Relaxed structures from a DFT study of P on Si's site next to a vacancy of C in SiC (P63mc)

They can include metastable forms and reference structures, such as a clean host or a free molecule. Learned potentials proposed many of the starting structures, and made any amorphous part.

A periodic cell (C199PSi199, charge +1), relaxed in DD-r2SCAN (15.1% exact exchange):
399
Lattice="15.3472 0 0 -7.6736 13.291 0 0 0 20.0951" pbc="T T T"
Si 6.139 0 -0.001
Si 9.208 0 -0.001
Si 7.673 2.658 -0.001
Si 6.14 5.317 -0.001
Si 9.207 5.317 -0.001
Si -4.606 7.976 -0.001
Si 4.605 7.976 -0.001
Si 7.673 7.975 -0.001
Si -6.139 10.632 -0.001
Si -3.07 10.633 -0.001
Si 0 10.633 -0.001
Si 3.069 10.633 -0.001
Si 6.138 10.632 -0.001
C 6.139 0 1.885
C 9.208 0 1.885
C 1.537 2.657 1.873
C 4.606 2.659 1.879
C 7.673 2.658 1.884
C 10.74 2.659 1.879
C 13.81 2.657 1.873
C 0 5.319 1.873
C 3.072 5.318 1.877
C 6.139 5.317 1.883
C 9.207 5.317 1.883
C 12.274 5.318 1.877
C -4.605 7.975 1.883
C -1.537 7.977 1.879
C 1.536 7.977 1.879
C 4.605 7.975 1.883
C 7.673 7.975 1.883
C -6.139 10.632 1.883
C -3.07 10.633 1.884
C 0 10.633 1.885
C 3.069 10.633 1.884
C 6.138 10.632 1.883
C -4.604 13.289 1.879
C 4.603 13.289 1.879
C 7.673 13.288 1.877
Si 0 1.769 2.49
Si 3.074 1.77 2.498
Si 6.139 1.773 2.511
Si 9.208 1.773 2.511
Si 12.273 1.77 2.498
Si -1.538 4.432 2.49
Si 1.537 4.432 2.49
Si 4.605 4.431 2.506
Si 7.673 4.431 2.511
Si 10.742 4.431 2.506
Si -3.07 7.09 2.506
Si 0 7.094 2.498
Si 3.07 7.09 2.506
Si 6.139 7.089 2.51
Si 9.208 7.089 2.51
Si -4.605 9.747 2.511
Si -1.535 9.747 2.511
Si 1.535 9.747 2.511
Si 4.604 9.747 2.511
Si 7.673 9.746 2.51
Si -6.139 12.404 2.506
Si -3.07 12.405 2.511
Si 0 12.405 2.512
Si 3.069 12.405 2.511
Si 6.138 12.404 2.506
C 0 1.768 4.376
C 3.074 1.77 4.386
C 6.138 1.773 4.404
C 9.209 1.773 4.404
C 12.273 1.77 4.386
C -1.538 4.433 4.376
C 1.538 4.433 4.376
C 4.604 4.431 4.399
C 7.673 4.431 4.402
C 10.743 4.431 4.399
C -3.07 7.089 4.399
C 0 7.094 4.386
C 3.069 7.089 4.399
C 6.139 7.089 4.402
C 9.208 7.089 4.402
C -4.605 9.747 4.402
C -1.536 9.746 4.404
C 1.535 9.746 4.404
C 4.604 9.747 4.402
C 7.673 9.747 4.402
C -6.139 12.405 4.399
C -3.071 12.405 4.404
C 0 12.405 4.405
C 3.07 12.405 4.404
C 6.139 12.405 4.399
Si 0 0.001 5.009
Si 3.067 0.003 5.015
Si 6.138 0.001 5.022
Si 9.209 0.001 5.022
Si 12.28 0.003 5.015
Si -1.535 2.658 4.97
Si 1.535 2.658 4.97
Si 4.601 2.659 5.015
Si 7.673 2.66 5.022
Si 10.746 2.659 5.015
Si -3.069 5.316 5.009
Si 0 5.317 4.97
Si 3.069 5.316 5.01
Si 6.139 5.317 5.019
Si 9.208 5.317 5.019
Si -4.605 7.975 5.019
Si -1.534 7.972 5.015
Si 1.533 7.972 5.015
Si 4.604 7.975 5.019
Si 7.673 7.975 5.021
Si -6.14 10.633 5.019
Si -3.071 10.632 5.022
Si 0 10.632 5.022
Si 3.07 10.632 5.022
Si 6.139 10.633 5.019
C -1.509 2.673 6.844
C 1.509 2.673 6.844
C 0 5.287 6.844
C 0 0.006 6.901
C 3.059 0.014 6.907
C 6.136 0.002 6.909
C 9.211 0.002 6.909
C 12.288 0.014 6.907
C 4.587 2.66 6.907
C 7.673 2.66 6.909
C 10.76 2.66 6.907
C -3.065 5.314 6.901
C 3.064 5.314 6.901
C 6.136 5.316 6.906
C 9.211 5.316 6.906
C -4.603 7.973 6.906
C -1.528 7.959 6.907
C 1.528 7.959 6.907
C 4.602 7.973 6.906
C 7.673 7.975 6.907
C -6.14 10.635 6.906
C -3.071 10.632 6.909
C 0 10.63 6.909
C 3.071 10.632 6.909
C 6.14 10.635 6.906
Si 1.52 0.903 7.523
Si 4.599 0.889 7.533
Si 7.673 0.887 7.535
Si 10.747 0.889 7.533
Si 13.827 0.903 7.523
P 0 3.545 7.465
Si 3.047 3.548 7.523
Si 6.132 3.546 7.532
Si 9.215 3.546 7.532
Si 12.299 3.548 7.523
Si -1.527 6.182 7.523
Si 1.527 6.182 7.523
Si 4.601 6.201 7.532
Si 7.673 6.202 7.534
Si 10.745 6.201 7.532
Si -3.068 8.854 7.532
Si 0 8.856 7.533
Si 3.067 8.854 7.532
Si 6.138 8.861 7.534
Si 9.208 8.861 7.534
Si -4.609 11.524 7.532
Si -1.536 11.519 7.535
Si 1.535 11.519 7.535
Si 4.608 11.524 7.532
Si 7.673 11.522 7.532
C 1.5 0.934 9.423
C 4.597 0.89 9.425
C 7.673 0.887 9.425
C 10.75 0.89 9.425
C 13.846 0.934 9.423
C 6.124 3.545 9.425
C 9.223 3.545 9.425
C 3.011 3.55 9.423
C 12.336 3.55 9.423
C -1.511 6.149 9.423
C 1.51 6.149 9.423
C 4.596 6.198 9.426
C 7.673 6.201 9.425
C 10.75 6.198 9.426
C -3.063 8.848 9.425
C 3.062 8.848 9.425
C 0 8.853 9.425
C 6.137 8.862 9.425
C 9.21 8.862 9.425
C -4.612 11.531 9.425
C -1.535 11.519 9.425
C 1.535 11.519 9.425
C 4.612 11.532 9.425
C 7.673 11.528 9.426
Si 6.138 0.001 10.047
Si 9.209 0.001 10.047
Si 7.673 2.656 10.047
Si 6.136 5.317 10.048
Si 9.21 5.317 10.048
Si -4.604 7.973 10.048
Si 4.603 7.973 10.048
Si 7.673 7.975 10.047
Si -6.141 10.635 10.048
Si -3.068 10.634 10.047
Si 0 10.632 10.047
Si 3.067 10.634 10.047
Si 6.14 10.635 10.048
Si 0 0.003 10.055
Si 3.066 0.018 10.052
Si 12.281 0.018 10.052
Si -1.513 2.671 10.135
Si 1.513 2.67 10.134
Si 4.587 2.653 10.052
Si 10.76 2.653 10.052
Si -3.067 5.315 10.055
Si 0 5.292 10.134
Si 3.066 5.315 10.055
Si -1.522 7.963 10.052
Si 1.521 7.963 10.052
C 0 0.004 11.937
C 3.065 0.005 11.932
C 6.137 0.001 11.929
C 9.21 0.001 11.929
C 12.282 0.005 11.932
C 4.597 2.66 11.932
C 7.673 2.66 11.929
C 10.749 2.66 11.932
C -3.066 5.315 11.937
C 3.066 5.315 11.937
C 6.137 5.317 11.931
C 9.209 5.317 11.931
C -4.604 7.974 11.931
C -1.533 7.968 11.932
C 1.533 7.968 11.932
C 4.603 7.974 11.931
C 7.673 7.975 11.93
C -6.14 10.634 11.931
C -3.071 10.632 11.929
C 0 10.631 11.929
C 3.07 10.632 11.929
C 6.139 10.634 11.931
C -1.535 2.659 11.982
C 1.534 2.659 11.982
C 0 5.316 11.982
Si 0 1.763 12.599
Si 3.078 1.767 12.581
Si 6.139 1.773 12.56
Si 9.207 1.773 12.56
Si 12.268 1.767 12.581
Si -1.543 4.435 12.599
Si 1.542 4.435 12.599
Si 4.606 4.432 12.566
Si 7.673 4.432 12.561
Si 10.741 4.432 12.566
Si -3.072 7.089 12.566
Si 0 7.099 12.581
Si 3.071 7.089 12.566
Si 6.139 7.089 12.562
Si 9.207 7.089 12.562
Si -4.605 9.746 12.561
Si -1.536 9.747 12.56
Si 1.535 9.747 12.56
Si 4.605 9.746 12.561
Si 7.673 9.746 12.562
Si -6.14 12.403 12.566
Si -3.07 12.404 12.56
Si 0 12.405 12.56
Si 3.069 12.404 12.56
Si 6.139 12.403 12.566
C 6.139 1.773 14.448
C 9.208 1.773 14.448
C 7.673 4.431 14.449
C 6.139 7.089 14.45
C 9.208 7.089 14.45
C -4.605 9.747 14.449
C -1.535 9.747 14.448
C 1.535 9.747 14.448
C 4.604 9.747 14.449
C 7.673 9.747 14.45
C -3.07 12.405 14.448
C 0 12.405 14.448
C 3.07 12.405 14.448
C 0 1.77 14.472
C 3.073 1.77 14.462
C 12.274 1.77 14.462
C -1.537 4.432 14.472
C 1.536 4.432 14.472
C 4.604 4.43 14.453
C 10.743 4.43 14.453
C -3.07 7.089 14.453
C 0 7.093 14.462
C 3.069 7.089 14.453
C -6.139 12.405 14.453
C 6.139 12.405 14.453
Si 6.139 0 15.071
Si 9.208 0 15.071
Si 1.538 2.656 15.087
Si 4.608 2.659 15.078
Si 7.673 2.659 15.071
Si 10.739 2.659 15.078
Si 13.809 2.656 15.087
Si 0 5.32 15.087
Si 3.074 5.319 15.082
Si 6.14 5.317 15.073
Si 9.207 5.317 15.073
Si 12.273 5.319 15.082
Si -4.606 7.976 15.073
Si -1.537 7.978 15.078
Si 1.537 7.978 15.078
Si 4.605 7.976 15.073
Si 7.673 7.975 15.072
Si -6.139 10.631 15.073
Si -3.07 10.633 15.071
Si 0 10.633 15.071
Si 3.07 10.633 15.071
Si 6.139 10.631 15.073
Si -4.603 13.288 15.078
Si 4.602 13.288 15.078
Si 7.673 13.286 15.082
C 6.139 0 16.954
C 9.208 0 16.954
C 1.536 2.658 16.963
C 4.606 2.659 16.958
C 7.673 2.658 16.954
C 10.741 2.659 16.958
C 13.811 2.658 16.963
C 0 5.318 16.963
C 3.072 5.318 16.96
C 6.139 5.317 16.955
C 9.207 5.317 16.955
C 12.275 5.318 16.96
C -4.605 7.975 16.955
C -1.536 7.976 16.958
C 1.536 7.976 16.958
C 4.605 7.975 16.955
C 7.673 7.975 16.955
C -6.139 10.632 16.955
C -3.07 10.633 16.954
C 0 10.633 16.954
C 3.069 10.633 16.954
C 6.138 10.632 16.955
C -4.604 13.289 16.958
C 4.603 13.289 16.958
C 7.673 13.288 16.96
Si 1.535 0.884 17.587
Si 4.605 0.886 17.585
Si 7.673 0.886 17.583
Si 10.741 0.886 17.585
Si 13.811 0.884 17.587
Si 0 3.544 17.587
Si 3.072 3.545 17.587
Si 6.14 3.545 17.585
Si 9.206 3.545 17.585
Si 12.275 3.545 17.587
Si -1.537 6.205 17.587
Si 1.536 6.205 17.587
Si 4.607 6.204 17.585
Si 7.673 6.203 17.584
Si 10.74 6.204 17.585
Si -3.071 8.862 17.585
Si 0 8.862 17.585
Si 3.071 8.862 17.585
Si 6.139 8.861 17.584
Si 9.207 8.861 17.584
Si -4.604 11.517 17.585
Si -1.535 11.519 17.583
Si 1.534 11.519 17.583
Si 4.604 11.517 17.585
Si 7.673 11.516 17.585
C 1.535 0.884 19.473
C 4.605 0.886 19.473
C 7.673 0.886 19.474
C 10.742 0.886 19.473
C 13.812 0.884 19.473
C 0 3.544 19.473
C 3.071 3.545 19.473
C 6.14 3.545 19.473
C 9.207 3.545 19.473
C 12.275 3.545 19.473
C -1.537 6.204 19.473
C 1.536 6.204 19.473
C 4.606 6.204 19.473
C 7.673 6.203 19.473
C 10.74 6.204 19.473
C -3.071 8.862 19.473
C 0 8.862 19.473
C 3.071 8.862 19.473
C 6.139 8.861 19.473
C 9.208 8.861 19.473
C -4.604 11.517 19.473
C -1.535 11.519 19.474
C 1.534 11.519 19.474
C 4.604 11.517 19.473
C 7.673 11.516 19.473
Si 1.536 2.658 20.087
Si 4.606 2.659 20.091
Si 10.74 2.659 20.091
Si 13.811 2.658 20.087
Si 0 5.318 20.087
Si 3.072 5.318 20.09
Si 12.275 5.318 20.09
Si -1.536 7.977 20.091
Si 1.536 7.977 20.091
Si -4.604 13.289 20.091
Si 4.603 13.289 20.091
Si 7.673 13.288 20.09

A periodic cell (C199PSi199, net moment 1 μB), relaxed in DD-r2SCAN (15.1% exact exchange):
399
Lattice="15.3472 0 0 -7.6736 13.291 0 0 0 20.0951" pbc="T T T"
Si 3.068 -0.001 0.001
Si 6.14 0.001 0
Si 9.208 0.001 -0.001
Si 12.275 0 0
Si 15.343 0 0.002
Si -1.536 2.66 0.001
Si 1.533 2.66 0.001
Si 4.605 2.659 0
Si 7.675 2.66 0.001
Si 10.743 2.659 -0.001
Si -3.069 5.317 -0.001
Si -0.001 5.317 -0.001
Si 3.069 5.316 -0.002
Si 6.139 5.317 -0.001
Si 9.209 5.317 -0.001
Si -4.604 7.973 0.001
Si -1.535 7.974 -0.001
Si 1.534 7.974 -0.002
Si 4.603 7.974 -0.001
Si 7.672 7.973 0
Si -3.07 10.631 0.001
Si -0.001 10.633 -0.002
Si 3.068 10.633 -0.001
Si 6.136 10.632 -0.001
Si 9.206 10.63 0.002
C 3.069 0 1.882
C 6.141 0 1.882
C 9.209 0 1.883
C 12.276 0 1.884
C 15.344 0 1.883
C -1.536 2.659 1.884
C 1.533 2.66 1.883
C 4.605 2.66 1.882
C 7.675 2.659 1.884
C 10.744 2.659 1.884
C -3.069 5.317 1.884
C -0.001 5.318 1.883
C 3.069 5.318 1.882
C 6.139 5.317 1.883
C 9.209 5.317 1.884
C -4.604 7.974 1.884
C -1.534 7.974 1.883
C 1.534 7.974 1.883
C 4.603 7.974 1.883
C 7.672 7.973 1.884
C -3.069 10.631 1.883
C 0 10.632 1.882
C 3.068 10.633 1.883
C 6.136 10.632 1.883
C 9.206 10.631 1.883
Si -0.001 1.773 2.51
Si 3.069 1.774 2.505
Si 6.14 1.773 2.509
Si 9.209 1.773 2.512
Si 12.278 1.772 2.512
Si -1.535 4.431 2.513
Si 1.534 4.432 2.51
Si 4.604 4.433 2.509
Si 7.674 4.432 2.512
Si 10.744 4.431 2.512
Si -3.069 7.089 2.513
Si -0.001 7.089 2.513
Si 3.069 7.089 2.511
Si 6.138 7.089 2.512
Si 9.208 7.089 2.512
Si -4.604 9.746 2.51
Si -1.534 9.746 2.51
Si 1.534 9.746 2.511
Si 4.602 9.746 2.511
Si 7.671 9.745 2.51
Si -6.141 12.404 2.506
Si -3.068 12.404 2.505
Si 0.002 12.404 2.509
Si 3.069 12.405 2.512
Si 6.136 12.404 2.51
C 0 1.772 4.399
C 3.07 1.775 4.391
C 6.141 1.774 4.398
C 9.21 1.773 4.402
C 12.279 1.772 4.403
C -1.534 4.431 4.403
C 1.535 4.433 4.399
C 4.605 4.434 4.398
C 7.675 4.432 4.402
C 10.744 4.431 4.403
C -3.069 7.089 4.403
C -0.001 7.088 4.405
C 3.069 7.089 4.402
C 6.138 7.089 4.402
C 9.209 7.09 4.403
C -4.604 9.747 4.399
C -1.533 9.746 4.399
C 1.534 9.746 4.402
C 4.602 9.746 4.402
C 7.67 9.745 4.398
C -6.141 12.404 4.392
C -3.067 12.405 4.391
C 0.003 12.404 4.398
C 3.069 12.405 4.402
C 6.136 12.403 4.398
Si 3.07 0.001 4.998
Si 6.142 -0.001 5.012
Si 9.209 0.001 5.022
Si 12.277 0 5.022
Si -1.533 2.659 5.023
Si 1.536 2.661 5.013
Si 4.605 2.662 5.012
Si 7.675 2.659 5.02
Si 10.745 2.659 5.023
Si -3.068 5.317 5.025
Si 0 5.316 5.025
Si 3.07 5.317 5.021
Si 6.139 5.317 5.022
Si 9.21 5.318 5.023
Si -4.603 7.976 5.023
Si -1.535 7.975 5.025
Si 1.534 7.975 5.024
Si 4.603 7.974 5.023
Si 7.673 7.975 5.022
Si -3.067 10.633 5.013
Si 0 10.633 5.021
Si 3.068 10.633 5.023
Si 6.137 10.632 5.02
Si 9.205 10.632 5.012
Si 7.671 13.289 5.012
C 3.07 0.001 6.872
C 6.142 0 6.893
C 9.209 0.002 6.907
C 12.278 0 6.908
C -1.531 2.658 6.908
C 1.538 2.659 6.895
C 4.605 2.662 6.893
C 7.676 2.66 6.905
C 10.746 2.66 6.908
C -3.067 5.318 6.91
C 0.001 5.314 6.911
C 3.07 5.316 6.907
C 6.14 5.316 6.907
C 9.211 5.319 6.908
C -4.603 7.979 6.908
C -1.536 7.977 6.911
C 1.534 7.974 6.908
C 4.603 7.974 6.907
C 7.674 7.976 6.908
C -3.067 10.636 6.895
C -0.001 10.634 6.907
C 3.068 10.633 6.907
C 6.136 10.632 6.905
C 9.203 10.633 6.893
C 7.671 13.287 6.893
Si 1.538 0.881 7.494
Si 4.602 0.885 7.495
Si 7.672 0.888 7.531
Si 10.744 0.888 7.536
Si 13.816 0.885 7.532
Si 0.007 3.539 7.537
Si 3.072 3.542 7.529
Si 6.14 3.542 7.531
Si 9.212 3.546 7.535
Si 12.282 3.545 7.538
Si -1.532 6.204 7.54
Si 1.536 6.202 7.537
Si 4.605 6.201 7.535
Si 7.675 6.203 7.536
Si 10.746 6.206 7.538
Si -3.071 8.87 7.537
Si 0 8.863 7.537
Si 3.069 8.861 7.536
Si 6.138 8.86 7.535
Si 9.209 8.864 7.532
Si -4.608 11.525 7.494
Si -1.536 11.523 7.529
Si 1.534 11.521 7.535
Si 4.603 11.519 7.535
Si 7.671 11.518 7.527
C 1.568 0.856 9.378
C 4.569 0.866 9.377
C 7.662 0.89 9.422
C 10.744 0.888 9.426
C 13.826 0.882 9.425
C 0.021 3.525 9.433
C 3.075 3.536 9.422
C 6.136 3.533 9.422
C 9.214 3.548 9.425
C 12.288 3.545 9.429
C -1.529 6.206 9.432
C 1.538 6.2 9.427
C 4.605 6.198 9.426
C 7.675 6.203 9.426
C 10.748 6.211 9.429
C -3.076 8.889 9.433
C -0.001 8.866 9.427
C 3.068 8.86 9.426
C 6.137 8.859 9.425
C 9.212 8.875 9.424
C -1.54 11.528 9.422
C 1.531 11.522 9.426
C 4.602 11.518 9.425
C 7.669 11.517 9.42
C -4.614 11.563 9.378
Si 6.125 0.003 10.047
Si 9.203 0.003 10.047
Si 12.281 -0.001 10.047
Si 4.6 2.646 10.047
Si 7.678 2.661 10.046
Si 10.75 2.661 10.048
Si -3.064 5.32 10.05
Si 0.01 5.307 10.049
Si 3.072 5.309 10.046
Si 6.139 5.311 10.047
Si 9.213 5.321 10.048
Si -1.539 7.988 10.049
Si 1.533 7.974 10.046
Si 4.602 7.971 10.047
Si 7.674 7.978 10.047
Si -6.144 10.649 10.046
Si -0.006 10.639 10.046
Si 3.065 10.633 10.047
Si 6.134 10.63 10.047
Si -7.662 13.279 10.046
P -4.609 13.288 10.04
Si 1.563 2.626 10.053
Si -1.523 2.653 10.051
Si -4.603 7.987 10.051
Si -3.083 10.673 10.053
C 6.133 0.027 11.926
C 9.204 0.005 11.931
C 1.604 2.544 11.936
C 4.624 2.641 11.926
C -1.516 2.651 11.934
C 7.695 2.671 11.929
C 10.756 2.662 11.931
C -3.061 5.322 11.933
C 0.018 5.292 11.933
C 3.074 5.3 11.93
C 6.141 5.311 11.931
C 9.217 5.326 11.931
C -4.602 7.994 11.934
C -1.547 8.003 11.933
C 1.531 7.973 11.93
C 4.598 7.968 11.931
C 7.671 7.973 11.93
C -0.013 10.645 11.929
C 3.06 10.632 11.931
C 6.129 10.627 11.931
C 9.196 10.634 11.929
C -3.135 10.75 11.936
C 4.602 13.29 11.93
C 7.669 13.28 11.929
Si 3.194 1.594 12.621
Si 0.02 1.748 12.564
Si 6.165 1.788 12.556
Si 9.219 1.778 12.56
Si 12.288 1.771 12.56
Si -1.527 4.424 12.56
Si 1.568 4.374 12.562
Si 4.605 4.413 12.559
Si 7.683 4.437 12.56
Si 10.751 4.435 12.56
Si -3.072 7.099 12.56
Si -0.001 7.088 12.559
Si 3.064 7.078 12.559
Si 6.135 7.084 12.559
Si 9.212 7.098 12.56
Si 1.522 9.748 12.559
Si 4.594 9.741 12.559
Si 7.663 9.746 12.562
Si -4.615 9.776 12.564
Si -1.567 9.804 12.562
Si -6.156 12.394 12.61
Si -0.015 12.415 12.559
Si 3.063 12.405 12.559
Si 6.133 12.396 12.562
Si -3.164 12.603 12.62
C 9.212 1.775 14.45
C -1.533 4.428 14.449
C 1.538 4.417 14.449
C 4.606 4.423 14.45
C 7.677 4.433 14.45
C 10.746 4.432 14.45
C -3.071 7.092 14.449
C -0.003 7.087 14.447
C 3.066 7.083 14.449
C 6.136 7.086 14.449
C 1.527 9.747 14.449
C 4.598 9.744 14.449
C -1.545 9.757 14.449
C -0.006 12.411 14.45
C 3.065 12.405 14.449
C 0.004 1.764 14.455
C 3.077 1.766 14.497
C 6.145 1.776 14.451
C 12.28 1.771 14.45
C 9.208 7.092 14.45
C 7.668 9.744 14.451
C -4.61 9.755 14.455
C -6.157 12.395 14.498
C -3.071 12.416 14.497
C 6.133 12.402 14.451
Si 6.138 0.007 15.085
Si 9.205 0.002 15.07
Si 12.274 -0.001 15.071
Si 1.539 2.649 15.08
Si -1.531 2.655 15.071
Si 4.61 2.655 15.085
Si 7.678 2.661 15.072
Si 10.746 2.66 15.071
Si -3.067 5.318 15.07
Si 0.002 5.312 15.066
Si 3.071 5.309 15.07
Si 6.139 5.313 15.07
Si 9.211 5.319 15.071
Si -4.605 7.98 15.071
Si -1.538 7.98 15.066
Si 1.532 7.973 15.069
Si 4.601 7.971 15.07
Si 7.671 7.972 15.071
Si -3.076 10.642 15.079
Si -0.007 10.638 15.07
Si 3.064 10.632 15.07
Si 6.134 10.631 15.072
Si 9.199 10.626 15.089
Si -4.612 13.287 15.113
Si 7.663 13.287 15.089
C 6.141 0.005 16.967
C 9.207 0.001 16.955
C 12.275 0 16.956
C 15.34 0.001 16.969
C -1.535 2.658 16.956
C 1.532 2.656 16.964
C 4.609 2.658 16.967
C 7.676 2.66 16.957
C 10.744 2.659 16.955
C -3.069 5.317 16.954
C 0.001 5.315 16.952
C 3.069 5.314 16.954
C 6.139 5.315 16.955
C 9.209 5.317 16.955
C -4.605 7.975 16.956
C -1.536 7.977 16.952
C 1.533 7.974 16.953
C 4.602 7.973 16.954
C 7.672 7.973 16.956
C -3.073 10.632 16.964
C -0.003 10.635 16.954
C 3.066 10.632 16.954
C 6.136 10.631 16.956
C 9.205 10.626 16.969
C -4.611 13.288 16.986
Si 1.529 0.886 17.597
Si 4.603 0.886 17.595
Si 7.675 0.889 17.588
Si 10.742 0.887 17.583
Si 13.808 0.887 17.589
Si -0.001 3.544 17.585
Si 3.069 3.542 17.586
Si 6.141 3.545 17.588
Si 9.21 3.546 17.584
Si 12.278 3.545 17.583
Si -1.534 6.204 17.58
Si 1.534 6.201 17.581
Si 4.604 6.201 17.582
Si 7.673 6.201 17.583
Si 10.744 6.203 17.583
Si -3.07 8.861 17.585
Si -0.001 8.862 17.581
Si 3.068 8.86 17.582
Si 6.137 8.859 17.583
Si 9.207 8.856 17.589
Si -4.608 11.514 17.597
Si -1.537 11.52 17.586
Si 1.532 11.52 17.582
Si 4.601 11.518 17.583
Si 7.67 11.517 17.589
C 1.531 0.887 19.483
C 4.604 0.886 19.481
C 7.675 0.888 19.477
C 10.742 0.887 19.473
C 13.808 0.887 19.477
C -0.002 3.545 19.475
C 3.069 3.544 19.476
C 6.141 3.545 19.477
C 9.209 3.545 19.474
C 12.277 3.545 19.473
C -1.534 6.203 19.471
C 1.534 6.202 19.472
C 4.604 6.202 19.473
C 7.674 6.202 19.473
C 10.743 6.202 19.473
C -3.07 8.859 19.475
C -0.001 8.861 19.472
C 3.068 8.86 19.473
C 6.138 8.859 19.474
C 9.207 8.857 19.477
C -4.606 11.516 19.483
C -1.535 11.519 19.476
C 1.534 11.52 19.473
C 4.602 11.519 19.474
C 7.671 11.518 19.478
